Relaxed point defects in Cu2MgSiSeS3 (Cm)

Each is one defect in a periodic cell, named by the atoms that it adds and removes. Nearby atoms may have rearranged, and its site needn't be the most stable one. Unless it was free, the lattice is the bulk crystal's, which may come from another functional.

P in place of one S atom (Cu12Mg6PS17Se6Si6, charge +1), loosely relaxed in r2SCAN:
48
Lattice="3.8037 -7.7185 -5.1975 3.926 -7.7185 5.186 -7.7297 -7.7185 0.0116" pbc="T T T"
S 1.875 -9.36 -3.981
P -2.578 -13.643 -3.556
Mg -1.357 -15.709 -2.992
Mg 1.866 -11.502 -2.758
Si 1.849 -7.553 -2.84
Si -2.15 -11.663 -2.536
Se -3.747 -14.918 -1.826
S 3.947 -11.523 -1.466
Se -0.212 -19.287 -1.363
S 0.274 -7.699 -1.374
S 0.272 -15.458 -1.272
Se 3.74 -15.415 -1.273
Se -0.234 -11.607 -1.299
Se -4.071 -7.727 -1.323
Se -0.21 -3.86 -1.328
S -3.798 -11.421 -1.206
Cu -3.436 -5.737 -0.292
Cu 3.667 -13.294 -0.08
Cu -0.061 -1.817 -0.057
Cu -0.108 -21.266 -0.028
Cu 0.032 -17.317 0.037
Cu -0.018 -13.609 0.032
Cu -3.907 -13.328 0.04
Cu 0.004 -9.549 -0.042
Cu -0.012 -5.886 -0.02
Cu 3.849 -17.451 0.069
Cu 3.939 -10.082 0.233
Cu -3.861 -9.621 0.169
S 5.607 -13.573 1.085
S -5.888 -9.991 1.137
S -1.918 -17.129 1.211
S -1.972 -13.705 1.21
S 1.915 -9.892 1.181
S -1.893 -9.394 1.248
S 1.903 -5.681 1.22
S 1.911 -17.723 1.252
S 1.863 -13.361 1.286
S -1.904 -5.968 1.287
Mg -1.855 -11.58 2.443
Mg -1.842 -19.255 2.492
Mg 2.076 -15.55 2.485
Si -1.994 -15.406 2.509
Si 1.894 -11.605 2.509
Mg 2.025 -7.791 2.465
Si 1.889 -3.933 2.466
Si -1.867 -7.705 2.579
S -3.682 -15.42 3.82
S 0.186 -11.521 3.836

P in place of one S atom (Cu24Mg12PS35Se12Si12, charge -1), relaxed in r2SCAN:
96
Lattice="-11.6557 0 -5.1744 -0.1223 7.7185 -10.3835 -0.1223 -7.7185 -10.3835" pbc="T T T"
Mg -9.9 0.054 -23.464
S -7.813 -0.007 -22.113
Se -4.284 0.006 -22.089
Cu -7.982 1.85 -20.778
Cu -11.835 -2.043 -20.73
Cu -7.972 -1.821 -20.733
S -6.026 -2.122 -19.549
S -9.911 -1.747 -19.504
S -9.918 1.714 -19.539
S -6.068 2.145 -19.534
Mg -5.975 0.009 -18.309
Mg -9.825 3.864 -18.321
Mg -9.838 -3.873 -18.198
Si -9.935 -0.001 -18.242
Si -2.215 0.003 -18.244
S -3.933 -0.001 -16.951
S -7.732 -3.858 -16.942
Se -4.226 -3.856 -16.884
S -11.642 -0.004 -16.942
Se -8.106 0 -16.881
Se -0.409 -0.006 -16.86
S -7.776 3.867 -16.95
Se -4.228 3.86 -16.896
Cu -11.747 -1.835 -15.552
Cu -4.064 -1.817 -15.565
Cu -11.76 1.825 -15.565
Cu -4.041 1.825 -15.57
Cu -7.909 2.042 -15.564
Cu -0.186 2.058 -15.584
Cu -7.92 5.695 -15.569
Cu -11.766 5.909 -15.554
Cu -11.767 -5.917 -15.512
Cu -7.922 -5.665 -15.519
Cu -7.93 -2.047 -15.549
S -5.957 -6.005 -14.352
P -9.853 -5.621 -14.424
S -2.139 -2.12 -14.358
S -9.85 -2.09 -14.3
S -5.997 -1.722 -14.34
S -5.983 1.729 -14.343
S -9.845 2.14 -14.332
S -2.123 2.144 -14.346
S -9.849 5.597 -14.324
S -5.993 5.995 -14.344
Si -9.887 -3.928 -13.102
Mg -5.961 -3.877 -13.099
Si -2.167 -3.841 -13.068
Mg -9.766 0.004 -13.079
Si -6.007 0.001 -13.055
Mg -2.034 0.005 -13.12
Si -9.868 3.875 -13.055
Mg -5.906 3.866 -13.105
Si -2.144 3.867 -13.061
S -3.878 -3.861 -11.769
S -3.848 3.863 -11.758
Se -0.372 -3.874 -11.681
S -11.579 -3.826 -11.727
Se -8.062 -3.827 -11.675
S -7.7 0.014 -11.74
Se -4.173 -0.005 -11.694
S -11.572 3.866 -11.749
Se -8.042 3.866 -11.686
Se -0.307 3.866 -11.707
Cu -4.012 -5.681 -10.374
Cu -11.713 -2.023 -10.351
Cu -3.967 -2.047 -10.374
Cu -7.842 -1.816 -10.363
Cu -7.838 1.836 -10.363
Cu -3.971 2.034 -10.382
Cu -11.699 2.054 -10.354
Cu -3.964 5.692 -10.386
S -2.095 -6.009 -9.159
S -5.911 -2.132 -9.15
S -9.786 -1.709 -9.151
S -2.044 -1.725 -9.158
S -2.049 1.725 -9.163
S -5.908 2.149 -9.159
S -2.053 5.994 -9.154
S -9.778 1.748 -9.132
Si -5.941 -3.853 -7.864
Mg -1.926 -3.881 -7.923
Si -9.81 0.009 -7.854
Mg -5.848 0.006 -7.929
Si -2.077 -0.002 -7.873
Si -5.93 3.879 -7.871
Mg -1.969 3.862 -7.921
S -11.527 -0.004 -6.577
S -3.789 -0.002 -6.578
Se -7.972 0.004 -6.515
Se -0.264 0.015 -6.494
Cu -3.934 -1.824 -5.187
Cu -3.901 1.815 -5.192
S -2.01 -2.133 -3.966
S -1.99 2.15 -3.975
Si -5.883 0.006 -2.669
Mg -1.908 0.012 -2.749

P in place of one S atom (Cu24Mg12PS35Se12Si12, atomic moments summing to 0.8 μB), relaxed in r2SCAN:
96
Lattice="-11.6557 0 -5.1744 -0.1223 7.7185 -10.3835 -0.1223 -7.7185 -10.3835" pbc="T T T"
Mg -9.919 -0.012 -23.52
S -7.852 0.001 -22.146
Se -4.31 -0.004 -22.085
Cu -7.972 -1.814 -20.751
Cu -7.97 1.836 -20.771
Cu -11.833 2.059 -20.759
Cu -11.821 -2.036 -20.744
S -6.038 -2.126 -19.547
S -9.904 -1.744 -19.512
S -9.91 1.717 -19.543
S -6.055 2.131 -19.536
Mg -5.963 0.002 -18.296
Mg -9.83 3.858 -18.31
Mg -9.81 -3.869 -18.23
Si -9.933 0.001 -18.248
Si -2.208 -0.011 -18.238
S -7.777 3.857 -16.952
S -7.727 -3.858 -16.929
Se -4.218 -3.857 -16.886
S -11.64 0.006 -16.949
Se -8.106 0.004 -16.886
S -3.913 -0.009 -16.938
Se -0.384 -0.002 -16.875
Se -4.245 3.855 -16.89
Cu -7.905 -2.026 -15.562
Cu -4.036 -1.827 -15.552
Cu -11.764 1.823 -15.561
Cu -4.04 1.822 -15.568
Cu -7.906 2.039 -15.563
Cu -7.904 5.684 -15.576
Cu -11.774 5.893 -15.565
Cu -11.773 -5.905 -15.508
Cu -7.939 -5.673 -15.492
Cu -11.759 -1.794 -15.545
S -5.958 -5.997 -14.358
P -9.852 -5.577 -14.437
S -2.117 2.139 -14.354
S -9.847 5.567 -14.355
S -9.843 -2.074 -14.328
S -2.105 -2.14 -14.34
S -5.98 -1.722 -14.335
S -5.982 1.727 -14.346
S -9.845 2.135 -14.337
S -5.988 5.994 -14.348
Si -9.899 -3.856 -13.089
Mg -5.943 -3.863 -13.096
Si -2.151 -3.864 -13.055
Mg -9.768 0.02 -13.075
Si -6.005 0.006 -13.054
Mg -2.041 0.007 -13.116
Si -9.868 3.86 -13.056
Mg -5.904 3.859 -13.107
Si -2.147 3.86 -13.064
S -3.859 -3.862 -11.761
S -3.85 3.857 -11.758
Se -0.324 -3.86 -11.653
S -11.584 -3.817 -11.729
Se -8.072 -3.841 -11.683
S -7.703 0.008 -11.742
Se -4.177 -0.002 -11.692
S -11.572 3.864 -11.75
Se -8.042 3.863 -11.688
Se -0.313 3.856 -11.709
Cu -4.005 -5.688 -10.388
Cu -3.972 -2.041 -10.375
Cu -7.848 -1.82 -10.364
Cu -7.838 1.832 -10.366
Cu -3.977 2.036 -10.375
Cu -11.698 2.052 -10.358
Cu -3.973 5.681 -10.379
S -5.917 -2.142 -9.16
S -2.052 -1.724 -9.154
S -2.051 1.724 -9.162
S -5.912 2.147 -9.152
S -2.054 5.996 -9.159
S -2.096 -6.004 -9.148
S -9.789 -1.714 -9.146
S -9.778 1.744 -9.134
Si -5.949 -3.86 -7.869
Mg -1.959 -3.86 -7.903
Si -9.803 0.008 -7.861
Mg -5.836 -0.004 -7.934
Si -2.08 0.003 -7.871
Si -5.922 3.872 -7.869
Mg -1.964 3.856 -7.928
S -11.523 -0.011 -6.573
S -3.788 -0.001 -6.572
Se -7.967 -0.004 -6.516
Se -0.264 0.015 -6.494
Cu -0.062 -2.016 -5.172
Cu -3.929 -1.826 -5.191
Cu -3.896 1.819 -5.192
S -2.011 -2.138 -3.967
S -1.984 2.138 -3.962
Si -5.9 -0.002 -2.677
Mg -1.924 -0.01 -2.744

Cl in place of one S atom (ClCu12Mg6S17Se6Si6, charge -1), relaxed in r2SCAN:
48
Lattice="3.8037 -7.7185 -5.1975 3.926 -7.7185 5.186 -7.7297 -7.7185 0.0116" pbc="T T T"
S -1.942 -13.331 -3.972
S 1.827 -9.441 -4.037
Mg 2.018 -11.637 -2.886
Si 1.945 -7.724 -2.757
Mg -1.285 -15.429 -2.682
Si -1.963 -11.639 -2.667
Se 3.325 -15.405 -1.491
Se 3.842 -7.725 -1.501
S -3.688 -11.655 -1.383
Se -0.081 -11.718 -1.38
S 4.005 -11.568 -1.409
S 0.265 -7.736 -1.419
Se -0.176 -19.213 -1.293
Se -4.105 -7.707 -1.33
Se -0.135 -3.797 -1.331
Cl -0.224 -15.455 -0.534
Cu 3.796 -17.332 -0.086
Cu 3.803 -13.479 -0.117
Cu -3.842 -9.808 -0.066
Cu 3.831 -9.7 -0.095
Cu 0.139 -9.637 -0.147
Cu 0.191 -5.877 -0.133
Cu -3.832 -5.609 -0.075
Cu 0.032 -21.264 0.03
Cu -3.896 -13.515 -0.047
Cu 0.031 -1.811 0.055
Cu -0.112 -13.31 0.428
Cu -0.144 -17.587 0.467
S -1.81 -5.917 0.918
S -1.833 -9.498 0.952
S 5.754 -13.72 1.134
S -5.746 -9.822 1.239
S 1.951 -9.785 1.22
S 1.95 -17.588 1.303
S 1.962 -13.254 1.288
S 1.965 -5.587 1.26
S -2.148 -17.192 1.389
S -2.115 -13.621 1.39
Si -2.355 -7.682 2.102
Mg -1.845 -11.416 2.448
Mg -1.807 -19.364 2.458
Mg 2.043 -15.416 2.527
Si 1.949 -11.5 2.517
Si 1.931 -3.828 2.503
Si -2.064 -15.409 2.587
Mg 1.823 -7.695 2.58
S 0.211 -11.476 3.786
S -3.758 -15.4 3.896

Cl in place of one S atom (ClCu12Mg6S17Se6Si6, atomic moments summing to 0.7 μB), relaxed in r2SCAN:
48
Lattice="3.8037 -7.7185 -5.1975 3.926 -7.7185 5.186 -7.7297 -7.7185 0.0116" pbc="T T T"
S 1.876 -9.46 -4.009
S -1.989 -13.33 -3.934
Si 1.852 -7.718 -2.755
Mg -1.891 -15.445 -2.652
Si -2.002 -11.586 -2.678
Mg 1.983 -11.58 -2.741
S 0.122 -7.723 -1.493
S -3.722 -11.594 -1.386
S 4.024 -11.561 -1.389
Se -4.049 -7.724 -1.389
Se 3.639 -7.716 -1.351
Se -0.166 -19.279 -1.332
Se 3.635 -15.45 -1.309
Se -0.169 -11.538 -1.323
Se -0.164 -3.926 -1.314
Cl -0.009 -15.428 -1.247
Cu -3.93 -9.746 -0.081
Cu -3.942 -5.722 -0.065
Cu 0.037 -21.309 -0.003
Cu 3.888 -17.51 -0.025
Cu -3.9 -13.414 -0.015
Cu 3.878 -13.397 -0.047
Cu 3.828 -9.748 -0.031
Cu 0.018 -1.883 -0.016
Cu -0.071 -13.451 0.138
Cu -0.033 -9.453 0.086
Cu -0.032 -6.015 0.104
Cu -0.081 -17.399 0.159
S 1.927 -17.611 1.177
S -2.013 -13.706 1.238
S 5.8 -13.708 1.156
S 1.931 -13.285 1.177
S -5.798 -9.825 1.233
S -2.063 -9.482 1.202
S -2.067 -5.944 1.206
S 1.935 -5.572 1.243
S -2.025 -17.171 1.251
S 1.938 -9.847 1.252
Si -0.93 -7.715 1.715
Mg -1.844 -19.317 2.446
Mg 2 -15.447 2.351
Mg -1.816 -11.565 2.449
Si -1.989 -15.436 2.51
Si 1.938 -11.593 2.505
Mg 2.013 -7.709 2.549
Si 1.931 -3.834 2.503
S 0.22 -11.594 3.799
S -3.644 -15.443 3.87

Cl in place of one S atom (ClCu24Mg12S35Se12Si12, charge +1), relaxed in r2SCAN:
96
Lattice="-11.6557 0 -5.1744 -0.1223 7.7185 -10.3835 -0.1223 -7.7185 -10.3835" pbc="T T T"
Mg -10.008 -0.003 -23.586
Cl -7.807 -0.003 -22.337
Se -4.333 -0.003 -22.085
Cu -8.053 -2.231 -20.404
Cu -8.047 2.213 -20.412
S -6.02 -2.122 -19.511
S -9.992 -1.731 -19.507
S -9.988 1.713 -19.516
S -6.016 2.122 -19.511
Mg -9.845 -3.889 -18.274
Si -2.223 -0.001 -18.271
Mg -9.842 3.875 -18.289
Si -9.956 -0.006 -18.208
Mg -5.974 0 -18.234
S -7.77 3.845 -16.951
Se -4.229 -3.851 -16.882
S -7.774 -3.848 -16.945
S -11.658 -0.005 -16.918
Se -8.128 -0.004 -16.859
S -3.9 -0.002 -16.938
Se -0.393 -0.008 -16.902
Se -4.227 3.848 -16.882
Cu -11.77 -5.908 -15.563
Cu -7.931 -5.692 -15.608
Cu -0.229 -2.048 -15.594
Cu -4.055 -1.82 -15.555
Cu -11.773 1.824 -15.552
Cu -4.052 1.816 -15.558
Cu -7.921 2.041 -15.553
Cu -0.231 2.031 -15.595
Cu -7.927 5.682 -15.608
Cu -11.775 5.892 -15.568
Cu -7.92 -2.047 -15.55
Cu -11.774 -1.832 -15.549
S -5.985 -5.979 -14.412
S -9.844 -5.573 -14.354
S -5.995 -1.714 -14.351
S -5.995 1.716 -14.352
S -9.846 5.571 -14.358
S -5.985 5.977 -14.41
S -9.855 -2.146 -14.333
S -2.134 -2.135 -14.34
S -9.855 2.135 -14.334
S -2.133 2.135 -14.345
Si -2.142 -3.863 -13.061
Mg -5.866 -3.838 -13.134
Mg -9.771 -0.005 -13.092
Si -6.016 0.002 -13.051
Mg -2.055 0 -13.096
Mg -5.866 3.837 -13.13
Si -9.885 3.854 -13.052
Si -2.138 3.862 -13.063
Si -9.883 -3.858 -13.044
S -3.85 -3.859 -11.761
S -3.848 3.858 -11.762
S -11.583 -3.864 -11.747
Se -8.012 -3.867 -11.726
Se -0.324 -3.867 -11.688
S -7.715 -0.001 -11.747
Se -4.194 0.001 -11.685
S -11.581 3.854 -11.749
Se -8.018 3.861 -11.728
Se -0.317 3.853 -11.696
Cu -3.976 -5.669 -10.386
Cu -11.708 -2.036 -10.372
Cu -3.974 -2.037 -10.38
Cu -7.833 -1.84 -10.381
Cu -7.835 1.834 -10.375
Cu -3.981 2.039 -10.375
Cu -3.978 5.666 -10.386
S -2.062 -5.998 -9.175
S -5.915 -2.148 -9.159
S -9.783 -1.725 -9.165
S -2.059 -1.723 -9.163
S -9.785 1.721 -9.163
S -2.06 1.721 -9.164
S -5.918 2.148 -9.156
S -2.063 5.996 -9.177
Mg -1.973 -3.856 -7.936
Si -5.931 -3.848 -7.852
Si -9.81 -0.004 -7.88
Mg -5.829 -0.001 -7.946
Si -2.079 0 -7.876
Mg -1.975 3.853 -7.937
Si -5.935 3.85 -7.85
S -11.507 -0.004 -6.564
S -3.788 -0.001 -6.579
Se -7.974 -0.005 -6.53
Se -0.257 -0.003 -6.511
Cu -3.892 -1.829 -5.209
Cu -3.891 1.827 -5.211
Cu -0.06 2.029 -5.193
S -1.99 -2.133 -3.968
S -1.994 2.129 -3.963
Si -5.748 0 -2.838
Mg -1.897 -0.004 -2.73

Cl in place of one S atom (ClCu12Mg6S17Se6Si6, charge +1), relaxed in HSE06:
48
Lattice="3.8037 -7.7185 -5.1975 3.926 -7.7185 5.186 -7.7297 -7.7185 0.0116" pbc="T T T"
S -1.992 -13.285 -3.964
S 1.851 -9.424 -3.985
Mg -2.018 -15.444 -2.838
Mg 2.007 -11.563 -2.785
Si -1.995 -11.591 -2.666
Si 1.85 -7.714 -2.71
Cl 0.183 -15.443 -1.599
Se -0.17 -19.276 -1.375
Se 3.626 -15.434 -1.352
S -3.701 -11.59 -1.391
Se -0.135 -11.613 -1.376
S 4.023 -11.573 -1.406
S 0.173 -7.723 -1.39
Se 3.668 -7.72 -1.362
Se -4.068 -7.718 -1.341
Se -0.179 -3.84 -1.319
Cu 0.008 -21.296 -0.008
Cu 3.869 -17.479 -0.034
Cu -3.925 -13.42 -0.021
Cu 3.869 -13.399 -0.024
Cu -3.869 -9.755 -0.04
Cu 3.819 -9.752 -0.038
Cu 0.024 -9.59 -0.045
Cu 0.03 -5.882 -0.036
Cu -3.889 -5.687 -0.039
Cu 0.001 -1.823 0.01
Cu -0.076 -17.663 0.35
Cu -0.061 -13.245 0.338
S -2.017 -13.744 1.228
S 5.785 -13.714 1.204
S -5.791 -9.873 1.221
S 1.913 -9.853 1.24
S -1.932 -9.456 1.173
S -1.941 -5.986 1.16
S 1.961 -17.573 1.265
S -2.023 -17.16 1.257
S 1.966 -13.299 1.269
S 1.913 -5.591 1.252
Si -1.831 -7.716 2.345
Mg -1.829 -11.592 2.439
Mg -1.854 -19.316 2.475
Si -1.971 -15.444 2.532
Mg 2.029 -15.434 2.507
Si 1.941 -11.562 2.521
Mg 2.021 -7.726 2.478
Si 1.912 -3.861 2.498
S -3.66 -15.423 3.829
S 0.214 -11.571 3.781

Cl in place of one S atom (ClCu12Mg6S17Se6Si6, atomic moments summing to 0.7 μB), relaxed in HSE06:
48
Lattice="3.8037 -7.7185 -5.1975 3.926 -7.7185 5.186 -7.7297 -7.7185 0.0116" pbc="T T T"
S 1.876 -9.453 -3.992
S -1.989 -13.33 -3.922
Si -1.986 -11.589 -2.682
Mg 1.984 -11.571 -2.736
Si 1.847 -7.721 -2.746
Mg -1.902 -15.443 -2.641
S 0.12 -7.722 -1.501
Se -0.169 -19.27 -1.35
S -3.707 -11.587 -1.415
S 4.033 -11.557 -1.412
Se -4.042 -7.725 -1.4
Se 3.626 -7.716 -1.356
Cl 0 -15.426 -1.279
Se 3.643 -15.448 -1.324
Se -0.166 -11.539 -1.332
Se -0.169 -3.933 -1.326
Cu -3.929 -9.739 -0.084
Cu -3.936 -5.728 -0.07
Cu 0.035 -21.3 -0.013
Cu 3.892 -17.508 -0.038
Cu -3.905 -13.412 -0.023
Cu 3.877 -13.394 -0.05
Cu 3.825 -9.743 -0.034
Cu 0.016 -1.891 -0.023
Cu -0.08 -17.392 0.149
Cu -0.073 -13.455 0.127
Cu -0.049 -9.461 0.08
Cu -0.041 -6.008 0.097
S 1.93 -17.613 1.193
S 5.797 -13.717 1.177
S 1.93 -13.281 1.196
S -2.064 -9.473 1.234
S -2.063 -5.95 1.236
S -2.025 -17.17 1.271
S -2.02 -13.711 1.26
S -5.799 -9.829 1.259
S 1.924 -9.846 1.263
S 1.928 -5.58 1.258
Si -0.954 -7.715 1.739
Mg 1.999 -15.446 2.354
Mg -1.85 -19.321 2.452
Si -1.976 -15.439 2.512
Mg -1.817 -11.569 2.457
Si 1.949 -11.587 2.5
Mg 2.019 -7.713 2.549
Si 1.933 -3.845 2.497
S -3.633 -15.443 3.849
S 0.233 -11.597 3.773

Cl in place of one S atom (ClCu12Mg6S17Se6Si6, charge -1), relaxed in HSE06:
48
Lattice="3.8037 -7.7185 -5.1975 3.926 -7.7185 5.186 -7.7297 -7.7185 0.0116" pbc="T T T"
S -1.942 -13.335 -3.953
S 1.829 -9.438 -4.019
Mg 2.019 -11.645 -2.891
Si 1.951 -7.725 -2.752
Mg -1.277 -15.427 -2.68
Si -1.948 -11.643 -2.671
Se -3.878 -15.441 -1.522
Se 3.308 -15.409 -1.52
S -3.675 -11.652 -1.411
Se -0.077 -11.726 -1.391
S 4.013 -11.564 -1.434
S 0.265 -7.735 -1.444
Se -0.177 -19.22 -1.304
Se -4.107 -7.71 -1.323
Se -0.147 -3.79 -1.332
Cl -0.231 -15.455 -0.544
Cu 0.137 -9.642 -0.151
Cu 3.799 -17.32 -0.099
Cu -3.896 -13.52 -0.059
Cu 3.8 -13.487 -0.13
Cu -3.843 -9.809 -0.067
Cu 3.83 -9.685 -0.108
Cu 0.194 -5.873 -0.136
Cu -3.837 -5.61 -0.08
Cu 0.031 -21.264 0.026
Cu 0.034 -1.805 0.054
Cu -0.113 -13.306 0.425
Cu -0.145 -17.594 0.464
S -1.812 -5.934 0.932
S -1.834 -9.477 0.973
S 5.746 -13.727 1.154
S 1.952 -9.785 1.243
S 1.953 -17.594 1.32
S 1.966 -13.25 1.309
S -5.745 -9.823 1.269
S 1.971 -5.585 1.284
S -2.153 -17.193 1.409
S -2.123 -13.62 1.413
Si -2.363 -7.679 2.122
Mg -1.853 -11.407 2.449
Mg -1.819 -19.367 2.469
Mg 2.032 -15.417 2.531
Si 1.952 -11.5 2.518
Si 1.939 -3.831 2.507
Si -2.046 -15.41 2.584
Mg 1.81 -7.695 2.591
S 0.215 -11.475 3.763
S -3.748 -15.397 3.863

One interstitial H atom (Cu12HMg6S18Se6Si6, charge +1), relaxed in r2SCAN:
49
Lattice="3.8037 -7.7185 -5.1975 3.926 -7.7185 5.186 -7.7297 -7.7185 0.0116" pbc="T T T"
S -1.959 -13.244 -3.98
S 1.864 -9.402 -3.984
Mg -2.037 -15.419 -2.875
Mg 2.006 -11.525 -2.746
Si 1.861 -7.689 -2.688
Si -1.973 -11.569 -2.639
S 0.132 -15.214 -1.529
Se -0.131 -19.267 -1.37
S 4.037 -11.559 -1.369
S 0.178 -7.692 -1.353
Se 3.674 -15.408 -1.318
S -3.684 -11.577 -1.345
Se -0.129 -11.561 -1.31
Se -4.038 -7.705 -1.302
Se 3.689 -7.701 -1.334
Se -0.188 -3.82 -1.298
H 0.223 -16.499 -0.98
Cu 0.033 -21.268 0.028
Cu 3.886 -17.465 -0.02
Cu -3.847 -13.403 0.02
Cu 3.891 -13.379 0.008
Cu -3.847 -9.751 -0.009
Cu 3.849 -9.738 -0.023
Cu 0.028 -9.529 0.01
Cu 0.069 -5.859 -0.009
Cu -3.839 -5.662 -0.015
Cu 0.002 -1.782 0.01
Cu 0.025 -13.548 0.064
Cu -0.059 -17.749 0.43
S -1.925 -13.72 1.217
S 5.809 -13.681 1.21
S 1.96 -13.28 1.235
S -5.791 -9.862 1.196
S 1.937 -9.822 1.226
S -1.93 -9.412 1.195
S -1.904 -5.933 1.172
S 1.959 -5.572 1.24
S 1.987 -17.542 1.273
S -2.005 -17.161 1.272
Mg -1.785 -11.568 2.412
Si -1.833 -7.662 2.399
Mg -1.848 -19.312 2.528
Si -1.94 -15.413 2.543
Mg 2.048 -15.386 2.512
Si 1.932 -11.546 2.51
Mg 2.044 -7.705 2.488
Si 1.916 -3.84 2.503
S 0.218 -11.552 3.81
S -3.639 -15.381 3.857

One interstitial H atom (Cu12HMg6S18Se6Si6, charge -1), loosely relaxed in r2SCAN:
49
Lattice="3.8037 -7.7185 -5.1975 3.926 -7.7185 5.186 -7.7297 -7.7185 0.0116" pbc="T T T"
S -2.028 -13.322 -3.986
S 1.89 -9.45 -3.991
Mg -1.898 -15.449 -2.724
Si -1.999 -11.604 -2.701
Mg 2.163 -11.603 -2.73
Si 1.876 -7.76 -2.68
Se -0.405 -19.305 -1.468
S 0.156 -15.463 -1.362
S -3.694 -11.6 -1.37
Se -0.126 -11.606 -1.405
S 0.14 -7.803 -1.408
Se 3.675 -15.454 -1.31
Se 3.695 -7.754 -1.304
Se -4.036 -7.727 -1.308
Se -0.196 -3.878 -1.333
S 3.972 -11.613 -1.082
Cu -0.02 -21.228 -0.073
Cu -0.026 -17.39 -0.085
Cu 0.033 -5.998 -0.058
Cu 0.046 -1.769 -0.05
Cu 3.876 -17.491 0.018
Cu 0.014 -13.614 -0.034
Cu -3.83 -13.425 0.02
Cu -3.819 -9.78 0.004
Cu -0.006 -9.623 -0.013
Cu -3.856 -5.713 0.043
Cu 3.851 -13.516 0.144
Cu 3.865 -9.716 0.136
S 1.896 -17.61 1.182
S -1.902 -17.145 1.249
S -1.902 -13.694 1.226
S 5.825 -13.748 1.243
S -5.776 -9.78 1.179
S -1.914 -6.04 1.217
S 1.934 -5.683 1.171
S 1.879 -13.333 1.268
S 1.883 -9.864 1.262
S -1.916 -9.488 1.251
H 0.112 -3.866 1.553
Si 1.416 -3.872 2.309
Mg 2.015 -15.491 2.438
Mg -1.842 -19.306 2.453
Si -1.935 -15.417 2.512
Si 1.88 -11.596 2.535
Si -1.951 -7.748 2.511
Mg 2.019 -7.722 2.473
Mg -1.97 -11.598 2.565
S -3.648 -15.393 3.803
S 0.174 -11.601 3.847

One interstitial H atom (Cu12HMg6S18Se6Si6, atomic moments summing to 0.8 μB), relaxed in r2SCAN:
49
Lattice="3.8037 -7.7185 -5.1975 3.926 -7.7185 5.186 -7.7297 -7.7185 0.0116" pbc="T T T"
S -1.975 -13.294 -4.037
S 1.881 -9.471 -3.993
Mg -1.996 -15.466 -2.922
Si -1.969 -11.639 -2.678
Mg 1.955 -11.611 -2.749
Si 1.834 -7.731 -2.731
S 0.087 -15.453 -1.651
Se 3.628 -15.443 -1.361
S -3.704 -11.607 -1.41
S 4.021 -11.567 -1.413
S 0.119 -7.741 -1.443
Se 3.68 -7.715 -1.394
Se -0.154 -3.838 -1.366
Se -0.198 -19.168 -1.292
Se -0.158 -11.727 -1.289
Se -4.067 -7.727 -1.288
Cu 0.021 -21.253 -0.057
Cu 3.923 -17.493 -0.059
Cu 3.921 -13.402 -0.066
Cu 0.053 -9.609 -0.106
Cu 0.08 -5.906 -0.08
Cu -3.862 -13.422 -0.017
Cu -3.816 -9.797 -0.031
Cu 3.885 -9.74 -0.046
Cu -3.816 -5.671 -0.027
Cu 0.003 -1.827 -0.018
Cu 0.093 -16.866 0.199
Cu 0.071 -13.968 0.165
H 0.333 -15.411 0.972
S -5.787 -9.91 1.146
S -1.881 -9.47 1.136
S -1.874 -5.987 1.129
S 2.035 -17.64 1.229
S -1.966 -17.14 1.236
S -1.974 -13.703 1.245
S 5.814 -13.73 1.158
S 2.022 -13.241 1.193
S 1.949 -9.808 1.178
S 1.952 -5.596 1.219
Mg -1.819 -19.316 2.408
Mg 1.931 -15.433 2.356
Si -1.933 -7.728 2.38
Si -1.975 -15.427 2.546
Mg -1.864 -11.552 2.477
Si 1.948 -11.53 2.464
Mg 1.997 -7.713 2.469
Si 1.932 -3.855 2.49
S -3.686 -15.413 3.84
S 0.236 -11.577 3.763

One interstitial H atom (Cu12HMg6S18Se6Si6, charge +1), loosely relaxed in HSE06:
49
Lattice="3.8037 -7.7185 -5.1975 3.926 -7.7185 5.186 -7.7297 -7.7185 0.0116" pbc="T T T"
S -1.959 -13.24 -3.96
S 1.866 -9.396 -3.964
Mg -2.051 -15.417 -2.874
Mg 2.006 -11.519 -2.741
Si 1.861 -7.688 -2.688
Si -1.965 -11.57 -2.635
S 0.142 -15.226 -1.557
Se -0.133 -19.247 -1.385
S -3.676 -11.573 -1.364
S 4.045 -11.558 -1.387
S 0.184 -7.693 -1.369
Se 3.674 -15.406 -1.336
Se -0.13 -11.576 -1.318
Se -4.04 -7.704 -1.321
Se 3.681 -7.698 -1.346
Se -0.197 -3.817 -1.307
H 0.228 -16.502 -1.052
Cu 0.029 -21.254 0.018
Cu 3.888 -17.458 -0.028
Cu -3.859 -13.405 0.015
Cu 3.891 -13.382 0.006
Cu -3.847 -9.739 -0.016
Cu 3.849 -9.73 -0.029
Cu 0.026 -9.54 0.002
Cu 0.067 -5.852 -0.017
Cu -3.846 -5.669 -0.024
Cu 0.001 -1.787 0.006
Cu 0.031 -13.559 0.07
Cu -0.066 -17.765 0.46
S -1.931 -13.727 1.232
S 5.809 -13.684 1.231
S -5.787 -9.865 1.216
S 1.936 -9.829 1.243
S -1.929 -9.407 1.217
S -1.905 -5.93 1.19
S 1.993 -17.549 1.297
S -2.015 -17.159 1.306
S 1.965 -13.279 1.26
S 1.955 -5.567 1.264
Mg -1.784 -11.573 2.415
Si -1.824 -7.657 2.394
Mg -1.856 -19.316 2.544
Si -1.941 -15.412 2.547
Mg 2.049 -15.389 2.518
Si 1.933 -11.547 2.511
Mg 2.048 -7.707 2.487
Si 1.922 -3.839 2.507
S -3.633 -15.376 3.843
S 0.224 -11.553 3.791
